Relaxed surfaces of AuNi11Sn4Te8 (P63/mmc)

Miller indices refer to the conventional cell with roughly a = 8.1 Å, c = 15.6 Å. A slab's termination, or an adsorbate's site, needn't be the most stable one. Unless it was free, the lattice is the bulk crystal's, which may come from another functional.

A (0001) slab (4 Au, 44 Ni, 16 Sn and 32 Te atoms), relaxed in r2SCAN:
96
Lattice="8.143 0 0 0 14.1041 0 0 0 30.8811" pbc="T T F"
Au 0 0.385 7.828
Te 0 2.899 8.511
Te 4.072 2.369 8.722
Te 2.108 12.822 8.735
Te 6.035 12.822 8.735
Te 2.081 5.972 8.802
Te 6.062 5.972 8.802
Te 4.072 9.345 8.827
Te 0 9.383 8.828
Ni 4.072 -0.001 9.841
Ni 2.058 3.597 9.866
Ni 6.085 3.597 9.866
Ni 0 7.045 9.953
Ni 4.072 7.062 10.025
Ni 2.034 10.531 9.95
Ni 6.109 10.531 9.95
Ni 0 13.864 10.24
Ni 0 2.24 11.039
Sn 2.27 1.309 11.166
Sn 5.873 1.309 11.166
Sn 4.072 4.418 11.265
Sn 0 4.703 11.301
Ni 2.127 5.928 11.323
Ni 6.016 5.928 11.323
Sn 0 11.444 11.34
Sn 4.072 11.7 11.278
Ni 1.99 12.954 11.295
Ni 6.153 12.954 11.295
Sn 1.775 8.361 11.362
Sn 6.368 8.361 11.362
Ni 4.072 9.255 11.355
Ni 4.072 0.042 12.598
Ni 2.051 3.49 12.608
Ni 6.092 3.49 12.608
Ni 0 7.069 12.749
Ni 2.006 10.56 12.726
Ni 6.137 10.56 12.726
Ni 0 -0.001 12.756
Ni 4.072 7.013 12.791
Te 4.072 2.341 13.745
Te 0 2.402 13.68
Te 1.969 5.786 13.837
Te 6.174 5.786 13.837
Te 2.131 12.912 13.801
Te 6.012 12.912 13.801
Te 0 9.398 13.891
Te 4.072 9.491 13.858
Au 0 14.098 15.413
Au 4.072 7.059 15.468
Te 2.102 1.266 17.044
Te 6.041 1.266 17.044
Te 0 11.665 17.023
Te 4.072 11.758 16.99
Te 0 4.711 17.136
Te 1.94 8.244 17.08
Te 6.203 8.244 17.08
Te 4.072 4.65 17.201
Ni 0 0.039 18.09
Ni 4.072 7.053 18.125
Ni 4.072 14.088 18.132
Ni 2.066 10.596 18.155
Ni 6.077 10.596 18.155
Ni 2.02 3.562 18.273
Ni 6.123 3.562 18.273
Ni 0 7.01 18.283
Sn 4.072 9.713 19.541
Ni 0 11.901 19.526
Sn 2.297 12.795 19.519
Sn 5.846 12.795 19.519
Ni 1.944 1.124 19.558
Ni 6.199 1.124 19.558
Sn 4.072 2.349 19.58
Sn 0 2.634 19.616
Ni 2.082 8.202 19.586
Ni 6.061 8.202 19.586
Sn 0 9.456 19.603
Sn 1.801 5.743 19.715
Sn 6.342 5.743 19.715
Ni 4.072 4.812 19.842
Ni 4.072 7.293 20.641
Ni 4.072 0.007 20.928
Ni 2.037 10.625 20.931
Ni 6.106 10.625 20.931
Ni 0 14.094 20.856
Ni 2.013 3.455 21.015
Ni 6.13 3.455 21.015
Ni 0 7.053 21.04
Te 1.991 1.08 22.079
Te 6.152 1.08 22.079
Te 1.964 8.334 22.146
Te 6.179 8.334 22.146
Te 0 11.811 22.054
Te 4.072 11.773 22.053
Te 0 4.683 22.159
Te 4.072 4.153 22.37
Au 4.072 6.667 23.053

A (0001) slab with CO2H added as an adsorbate (4 Au, 1 C, 1 H, 44 Ni, 2 O, 16 Sn and 32 Te atoms), relaxed in r2SCAN with the first 79 atoms held:
100
Lattice="8.143 0 0 0 14.1041 0 0 0 30.8811" pbc="T T F"
Au 0 0.385 6.578
Te 0 2.899 7.261
Te 4.072 2.369 7.472
Te 2.108 12.822 7.485
Te 6.035 12.822 7.485
Te 2.081 5.972 7.552
Te 6.062 5.972 7.552
Te 4.072 9.345 7.577
Te 0 9.383 7.578
Ni 4.072 -0.001 8.591
Ni 2.058 3.597 8.616
Ni 6.085 3.597 8.616
Ni 0 7.045 8.703
Ni 2.034 10.531 8.7
Ni 6.109 10.531 8.7
Ni 4.072 7.062 8.775
Ni 0 13.864 8.99
Ni 0 2.24 9.789
Sn 2.27 1.309 9.916
Sn 5.873 1.309 9.916
Sn 4.072 4.418 10.015
Sn 4.072 11.7 10.028
Ni 1.99 12.954 10.045
Ni 6.153 12.954 10.045
Sn 0 4.703 10.051
Ni 2.127 5.928 10.073
Ni 6.016 5.928 10.073
Sn 1.775 8.361 10.112
Sn 6.368 8.361 10.112
Ni 4.072 9.255 10.105
Sn 0 11.444 10.09
Ni 4.072 0.042 11.348
Ni 2.051 3.49 11.358
Ni 6.092 3.49 11.358
Ni 0 -0.001 11.506
Ni 4.072 7.013 11.541
Ni 0 7.069 11.499
Ni 2.006 10.56 11.476
Ni 6.137 10.56 11.476
Te 0 2.402 12.43
Te 4.072 2.341 12.495
Te 1.969 5.786 12.587
Te 6.174 5.786 12.587
Te 0 9.398 12.641
Te 4.072 9.491 12.608
Te 2.131 12.912 12.551
Te 6.012 12.912 12.551
Au 4.072 7.059 14.218
Au 0 14.098 14.163
Te 4.072 11.758 15.74
Te 2.102 1.266 15.794
Te 6.041 1.266 15.794
Te 1.94 8.244 15.83
Te 6.203 8.244 15.83
Te 0 11.665 15.773
Te 0 4.711 15.886
Te 4.072 4.65 15.951
Ni 0 0.039 16.84
Ni 4.072 7.053 16.875
Ni 2.066 10.596 16.905
Ni 6.077 10.596 16.905
Ni 4.072 14.088 16.882
Ni 2.02 3.562 17.023
Ni 6.123 3.562 17.023
Ni 0 7.01 17.033
Ni 1.944 1.124 18.308
Ni 6.199 1.124 18.308
Sn 4.072 2.349 18.33
Ni 2.082 8.202 18.336
Ni 6.061 8.202 18.336
Sn 4.072 9.713 18.291
Ni 0 11.901 18.276
Sn 2.297 12.795 18.269
Sn 5.846 12.795 18.269
Sn 0 2.634 18.366
Sn 0 9.456 18.353
Sn 1.801 5.743 18.465
Sn 6.342 5.743 18.465
Ni 4.072 4.812 18.592
Ni 0 0.014 19.624
Ni 4.072 0.011 19.668
Ni 4.071 7.14 19.743
Ni 2.037 10.616 19.679
Ni 6.106 10.619 19.678
Ni 2.028 3.495 19.78
Ni 6.112 3.496 19.782
Ni 0.001 7.062 19.786
Te 2.02 1.13 20.832
Te 6.124 1.129 20.832
Te 0.001 11.811 20.8
Te 4.071 11.778 20.803
Te 0 4.693 20.912
Te 2.015 8.305 20.872
Te 6.14 8.311 20.874
Te 4.068 4.576 21.022
Au 4.13 7.011 22.447
C 4.025 7.127 24.491
O 4.917 6.313 25.112
O 3.268 7.829 25.111
H 4.79 6.451 26.068

A (0001) slab with CO2H added as an adsorbate (4 Au, 1 C, 1 H, 44 Ni, 2 O, 16 Sn and 32 Te atoms), relaxed in r2SCAN with the first 79 atoms held:
100
Lattice="8.143 0 0 0 14.1041 0 0 0 30.8811" pbc="T T F"
Au 0 0.385 6.578
Te 0 2.899 7.261
Te 4.072 2.369 7.472
Te 2.108 12.822 7.485
Te 6.035 12.822 7.485
Te 2.081 5.972 7.552
Te 6.062 5.972 7.552
Te 4.072 9.345 7.577
Te 0 9.383 7.578
Ni 4.072 -0.001 8.591
Ni 2.058 3.597 8.616
Ni 6.085 3.597 8.616
Ni 0 7.045 8.703
Ni 2.034 10.531 8.7
Ni 6.109 10.531 8.7
Ni 4.072 7.062 8.775
Ni 0 13.864 8.99
Ni 0 2.24 9.789
Sn 2.27 1.309 9.916
Sn 5.873 1.309 9.916
Sn 4.072 4.418 10.015
Sn 4.072 11.7 10.028
Ni 1.99 12.954 10.045
Ni 6.153 12.954 10.045
Sn 0 4.703 10.051
Ni 2.127 5.928 10.073
Ni 6.016 5.928 10.073
Sn 1.775 8.361 10.112
Sn 6.368 8.361 10.112
Ni 4.072 9.255 10.105
Sn 0 11.444 10.09
Ni 4.072 0.042 11.348
Ni 2.051 3.49 11.358
Ni 6.092 3.49 11.358
Ni 0 -0.001 11.506
Ni 4.072 7.013 11.541
Ni 0 7.069 11.499
Ni 2.006 10.56 11.476
Ni 6.137 10.56 11.476
Te 0 2.402 12.43
Te 4.072 2.341 12.495
Te 1.969 5.786 12.587
Te 6.174 5.786 12.587
Te 0 9.398 12.641
Te 4.072 9.491 12.608
Te 2.131 12.912 12.551
Te 6.012 12.912 12.551
Au 4.072 7.059 14.218
Au 0 14.098 14.163
Te 4.072 11.758 15.74
Te 2.102 1.266 15.794
Te 6.041 1.266 15.794
Te 1.94 8.244 15.83
Te 6.203 8.244 15.83
Te 0 11.665 15.773
Te 0 4.711 15.886
Te 4.072 4.65 15.951
Ni 0 0.039 16.84
Ni 4.072 7.053 16.875
Ni 2.066 10.596 16.905
Ni 6.077 10.596 16.905
Ni 4.072 14.088 16.882
Ni 2.02 3.562 17.023
Ni 6.123 3.562 17.023
Ni 0 7.01 17.033
Ni 1.944 1.124 18.308
Ni 6.199 1.124 18.308
Sn 4.072 2.349 18.33
Ni 2.082 8.202 18.336
Ni 6.061 8.202 18.336
Sn 4.072 9.713 18.291
Ni 0 11.901 18.276
Sn 2.297 12.795 18.269
Sn 5.846 12.795 18.269
Sn 0 2.634 18.366
Sn 0 9.456 18.353
Sn 1.801 5.743 18.465
Sn 6.342 5.743 18.465
Ni 4.072 4.812 18.592
Ni 0 14.098 19.614
Ni 4.071 0.018 19.663
Ni 4.072 7.266 19.658
Ni 2.031 10.623 19.674
Ni 6.112 10.624 19.674
Ni 2.01 3.477 19.768
Ni 6.133 3.477 19.768
Ni 0.001 7.087 19.769
Te 2.002 1.101 20.829
Te 6.141 1.101 20.829
Te 0 11.799 20.802
Te 4.07 11.781 20.79
Te 0 4.711 20.907
Te 2.006 8.333 20.864
Te 6.142 8.332 20.865
Te 4.072 4.351 21.043
Au 4.091 6.628 22.248
O 4.066 9.581 23.18
O 4.096 7.549 24.156
C 4.079 8.833 24.156
H 4.074 9.257 25.177

A (0001) slab (4 Au, 44 Ni, 16 Sn and 32 Te atoms), relaxed in r2SCAN with the first 79 atoms held:
96
Lattice="8.143 0 0 0 14.1041 0 0 0 30.8811" pbc="T T F"
Au 0 0.385 6.578
Te 0 2.899 7.261
Te 4.072 2.369 7.472
Te 2.108 12.822 7.485
Te 6.035 12.822 7.485
Te 2.081 5.972 7.552
Te 6.062 5.972 7.552
Te 4.072 9.345 7.577
Te 0 9.383 7.578
Ni 4.072 -0.001 8.591
Ni 2.058 3.597 8.616
Ni 6.085 3.597 8.616
Ni 0 7.045 8.703
Ni 2.034 10.531 8.7
Ni 6.109 10.531 8.7
Ni 4.072 7.062 8.775
Ni 0 13.864 8.99
Ni 0 2.24 9.789
Sn 2.27 1.309 9.916
Sn 5.873 1.309 9.916
Sn 4.072 4.418 10.015
Sn 4.072 11.7 10.028
Ni 1.99 12.954 10.045
Ni 6.153 12.954 10.045
Sn 0 4.703 10.051
Ni 2.127 5.928 10.073
Ni 6.016 5.928 10.073
Sn 1.775 8.361 10.112
Sn 6.368 8.361 10.112
Ni 4.072 9.255 10.105
Sn 0 11.444 10.09
Ni 4.072 0.042 11.348
Ni 2.051 3.49 11.358
Ni 6.092 3.49 11.358
Ni 0 -0.001 11.506
Ni 4.072 7.013 11.541
Ni 0 7.069 11.499
Ni 2.006 10.56 11.476
Ni 6.137 10.56 11.476
Te 0 2.402 12.43
Te 4.072 2.341 12.495
Te 1.969 5.786 12.587
Te 6.174 5.786 12.587
Te 0 9.398 12.641
Te 4.072 9.491 12.608
Te 2.131 12.912 12.551
Te 6.012 12.912 12.551
Au 4.072 7.059 14.218
Au 0 14.098 14.163
Te 4.072 11.758 15.74
Te 2.102 1.266 15.794
Te 6.041 1.266 15.794
Te 1.94 8.244 15.83
Te 6.203 8.244 15.83
Te 0 11.665 15.773
Te 0 4.711 15.886
Te 4.072 4.65 15.951
Ni 0 0.039 16.84
Ni 4.072 7.053 16.875
Ni 2.066 10.596 16.905
Ni 6.077 10.596 16.905
Ni 4.072 14.088 16.882
Ni 2.02 3.562 17.023
Ni 6.123 3.562 17.023
Ni 0 7.01 17.033
Ni 1.944 1.124 18.308
Ni 6.199 1.124 18.308
Sn 4.072 2.349 18.33
Ni 2.082 8.202 18.336
Ni 6.061 8.202 18.336
Sn 4.072 9.713 18.291
Ni 0 11.901 18.276
Sn 2.297 12.795 18.269
Sn 5.846 12.795 18.269
Sn 0 2.634 18.366
Sn 0 9.456 18.353
Sn 1.801 5.743 18.465
Sn 6.342 5.743 18.465
Ni 4.072 4.812 18.592
Ni 4.002 7.251 19.397
Ni 0.007 14.101 19.599
Ni 4.07 0.006 19.678
Ni 2.036 10.61 19.687
Ni 6.109 10.644 19.671
Ni 6.114 3.438 19.757
Ni 2.003 3.465 19.765
Ni 0.045 7.075 19.77
Te 1.992 1.082 20.831
Te 6.156 1.072 20.829
Te 0.019 11.832 20.803
Te 4.071 11.774 20.805
Te 8.133 4.689 20.901
Te 2.08 8.293 20.861
Te 6.4 8.45 20.972
Te 4.063 4.135 21.132
Au 4.657 6.597 21.708

A (0001) slab (4 Au, 44 Ni, 16 Sn and 32 Te atoms), relaxed in HSE06+D4 with the first 79 atoms held:
96
Lattice="8.143 0 0 0 14.1041 0 0 0 30.8811" pbc="T T F"
Au 0 0.385 6.578
Te 0 2.899 7.261
Te 4.072 2.369 7.472
Te 2.108 12.822 7.485
Te 6.035 12.822 7.485
Te 2.081 5.972 7.552
Te 6.062 5.972 7.552
Te 4.072 9.345 7.577
Te 0 9.383 7.578
Ni 4.072 -0.001 8.591
Ni 2.058 3.597 8.616
Ni 6.085 3.597 8.616
Ni 0 7.045 8.703
Ni 2.034 10.531 8.7
Ni 6.109 10.531 8.7
Ni 4.072 7.062 8.775
Ni 0 13.864 8.99
Ni 0 2.24 9.789
Sn 2.27 1.309 9.916
Sn 5.873 1.309 9.916
Sn 4.072 4.418 10.015
Sn 4.072 11.7 10.028
Ni 1.99 12.954 10.045
Ni 6.153 12.954 10.045
Sn 0 4.703 10.051
Ni 2.127 5.928 10.073
Ni 6.016 5.928 10.073
Sn 1.775 8.361 10.112
Sn 6.368 8.361 10.112
Ni 4.072 9.255 10.105
Sn 0 11.444 10.09
Ni 4.072 0.042 11.348
Ni 2.051 3.49 11.358
Ni 6.092 3.49 11.358
Ni 0 -0.001 11.506
Ni 4.072 7.013 11.541
Ni 0 7.069 11.499
Ni 2.006 10.56 11.476
Ni 6.137 10.56 11.476
Te 0 2.402 12.43
Te 4.072 2.341 12.495
Te 1.969 5.786 12.587
Te 6.174 5.786 12.587
Te 0 9.398 12.641
Te 4.072 9.491 12.608
Te 2.131 12.912 12.551
Te 6.012 12.912 12.551
Au 4.072 7.059 14.218
Au 0 14.098 14.163
Te 4.072 11.758 15.74
Te 2.102 1.266 15.794
Te 6.041 1.266 15.794
Te 1.94 8.244 15.83
Te 6.203 8.244 15.83
Te 0 11.665 15.773
Te 0 4.711 15.886
Te 4.072 4.65 15.951
Ni 0 0.039 16.84
Ni 4.072 7.053 16.875
Ni 2.066 10.596 16.905
Ni 6.077 10.596 16.905
Ni 4.072 14.088 16.882
Ni 2.02 3.562 17.023
Ni 6.123 3.562 17.023
Ni 0 7.01 17.033
Ni 1.944 1.124 18.308
Ni 6.199 1.124 18.308
Sn 4.072 2.349 18.33
Ni 2.082 8.202 18.336
Ni 6.061 8.202 18.336
Sn 4.072 9.713 18.291
Ni 0 11.901 18.276
Sn 2.297 12.795 18.269
Sn 5.846 12.795 18.269
Sn 0 2.634 18.366
Sn 0 9.456 18.353
Sn 1.801 5.743 18.465
Sn 6.342 5.743 18.465
Ni 4.072 4.812 18.592
Ni 4.072 7.395 19.486
Ni 0 14.089 19.645
Ni 2.053 10.635 19.691
Ni 6.09 10.635 19.691
Ni 4.072 14.1 19.684
Ni 1.985 3.458 19.78
Ni 6.159 3.458 19.78
Ni 0 7.013 19.81
Te 1.992 1.08 20.782
Te 6.151 1.08 20.782
Te 1.982 8.325 20.832
Te 6.161 8.325 20.832
Te 0 11.804 20.757
Te 4.072 11.779 20.755
Te 0 4.678 20.871
Te 4.072 4.149 21.042
Au 4.072 6.624 21.849

A (0001) slab with CO2H added as an adsorbate (4 Au, 1 C, 1 H, 44 Ni, 2 O, 16 Sn and 32 Te atoms), relaxed in HSE06+D4 with the first 79 atoms held:
100
Lattice="8.143 0 0 0 14.1041 0 0 0 30.8811" pbc="T T F"
Au 0 0.385 6.578
Te 0 2.899 7.261
Te 4.072 2.369 7.472
Te 2.108 12.822 7.485
Te 6.035 12.822 7.485
Te 2.081 5.972 7.552
Te 6.062 5.972 7.552
Te 4.072 9.345 7.577
Te 0 9.383 7.578
Ni 4.072 -0.001 8.591
Ni 2.058 3.597 8.616
Ni 6.085 3.597 8.616
Ni 0 7.045 8.703
Ni 2.034 10.531 8.7
Ni 6.109 10.531 8.7
Ni 4.072 7.062 8.775
Ni 0 13.864 8.99
Ni 0 2.24 9.789
Sn 2.27 1.309 9.916
Sn 5.873 1.309 9.916
Sn 4.072 4.418 10.015
Sn 4.072 11.7 10.028
Ni 1.99 12.954 10.045
Ni 6.153 12.954 10.045
Sn 0 4.703 10.051
Ni 2.127 5.928 10.073
Ni 6.016 5.928 10.073
Sn 1.775 8.361 10.112
Sn 6.368 8.361 10.112
Ni 4.072 9.255 10.105
Sn 0 11.444 10.09
Ni 4.072 0.042 11.348
Ni 2.051 3.49 11.358
Ni 6.092 3.49 11.358
Ni 0 -0.001 11.506
Ni 4.072 7.013 11.541
Ni 0 7.069 11.499
Ni 2.006 10.56 11.476
Ni 6.137 10.56 11.476
Te 0 2.402 12.43
Te 4.072 2.341 12.495
Te 1.969 5.786 12.587
Te 6.174 5.786 12.587
Te 0 9.398 12.641
Te 4.072 9.491 12.608
Te 2.131 12.912 12.551
Te 6.012 12.912 12.551
Au 4.072 7.059 14.218
Au 0 14.098 14.163
Te 4.072 11.758 15.74
Te 2.102 1.266 15.794
Te 6.041 1.266 15.794
Te 1.94 8.244 15.83
Te 6.203 8.244 15.83
Te 0 11.665 15.773
Te 0 4.711 15.886
Te 4.072 4.65 15.951
Ni 0 0.039 16.84
Ni 4.072 7.053 16.875
Ni 2.066 10.596 16.905
Ni 6.077 10.596 16.905
Ni 4.072 14.088 16.882
Ni 2.02 3.562 17.023
Ni 6.123 3.562 17.023
Ni 0 7.01 17.033
Ni 1.944 1.124 18.308
Ni 6.199 1.124 18.308
Sn 4.072 2.349 18.33
Ni 2.082 8.202 18.336
Ni 6.061 8.202 18.336
Sn 4.072 9.713 18.291
Ni 0 11.901 18.276
Sn 2.297 12.795 18.269
Sn 5.846 12.795 18.269
Sn 0 2.634 18.366
Sn 0 9.456 18.353
Sn 1.801 5.743 18.465
Sn 6.342 5.743 18.465
Ni 4.072 4.812 18.592
Ni 4.071 0.004 19.67
Ni 4.072 7.292 19.702
Ni 2.044 10.634 19.683
Ni 6.1 10.635 19.683
Ni 0 14.097 19.662
Ni 1.984 3.487 19.79
Ni 6.157 3.487 19.79
Ni 0.001 7.068 19.789
Te 4.072 11.778 20.742
Te 2.009 1.103 20.783
Te 6.134 1.104 20.783
Te 2.006 8.341 20.815
Te 6.143 8.342 20.814
Te 0.001 11.786 20.759
Te 8.142 4.722 20.866
Te 4.07 4.35 20.991
Au 4.081 6.566 22.275
O 4.035 9.594 23.048
C 4.085 8.887 24.046
O 4.115 7.612 24.095
H 4.111 9.351 25.048
